Relaxed point defects in LaInO3 (Pnma)

Each is one defect in a periodic cell, named by the atoms that it adds and removes. Nearby atoms may have rearranged, and its site needn't be the most stable one. Unless it was free, the lattice is the bulk crystal's, which may come from another functional.

One O vacancy (In16La16O47), relaxed in HSE06:
79
Lattice="0 0 -11.4318 5.9404 8.2418 5.7159 5.9404 -8.2418 -5.7159" pbc="T T T"
O 5.693 -6.166 -14.944
O 7.743 -4.628 -13.187
O 4.764 -4.594 -12.565
O 3.256 -2.064 -12.106
O 9.179 -2.056 -12.074
La 6.184 -6.081 -11.411
In 8.907 -4.114 -11.431
La 5.615 -2.06 -11.357
In 2.982 -0.003 -11.426
In 8.92 0.003 -11.405
O 7.078 -3.646 -10.331
O 1.215 -0.493 -10.282
O 7.127 -0.512 -10.307
O 4.157 -3.669 -9.709
O 4.16 -0.532 -9.702
O 10.121 -0.456 -9.633
O 5.679 2.073 -9.253
O 5.668 -6.19 -9.154
La 2.665 -2.139 -8.704
La 8.609 -2.024 -8.65
In 5.94 -0.003 -8.585
In 5.983 4.144 -8.555
In 5.95 -4.101 -8.539
La 9.272 2.006 -8.479
La 3.387 2.169 -8.52
In 0.176 0.064 -8.448
O 6.222 -2.056 -7.899
O 7.751 -4.631 -7.46
O 7.745 0.47 -7.456
O 7.73 3.545 -7.45
O 4.724 0.549 -6.902
O 4.764 -4.633 -6.824
O 10.718 0.532 -6.791
O 4.762 3.604 -6.841
O 3.233 -2.079 -6.404
O 9.215 -2.052 -6.36
In 2.817 0.027 -5.904
La 6.282 -6.183 -5.807
La 6.266 2.042 -5.818
In 2.972 -4.125 -5.706
In 8.913 -4.112 -5.723
In 8.915 0.004 -5.698
In 8.892 4.124 -5.749
La 5.572 -2.026 -5.61
La 5.608 6.226 -5.56
O 2.637 2.084 -5.078
O 8.649 2.066 -5.047
O 7.118 -3.595 -4.614
O 1.155 -0.511 -4.559
O 7.095 -0.466 -4.616
O 7.118 4.626 -4.599
O 4.109 -0.44 -4.059
O 4.158 -3.576 -3.992
O 4.138 4.64 -3.974
O 10.071 -0.504 -3.944
O 5.652 2.072 -3.522
La 2.663 -1.992 -2.99
In 5.946 -4.116 -2.875
La 8.576 -2.06 -2.938
In 5.924 0.01 -2.878
In 5.929 4.115 -2.858
La 3.276 2.036 -2.808
La 9.233 2.054 -2.753
O 6.208 -2.048 -2.223
O 6.228 6.168 -2.205
O 1.805 0.492 -1.732
O 7.735 0.495 -1.734
O 7.737 3.613 -1.741
O 4.768 0.491 -1.131
O 10.725 0.474 -1.069
O 4.777 3.629 -1.102
La 6.271 2.059 -0.113
La 5.631 6.184 0.077
O 2.712 2.065 0.665
O 8.634 2.064 0.667
O 7.121 4.648 1.125
O 4.122 4.566 1.791
In 5.928 8.212 2.895
O 6.238 6.172 3.571
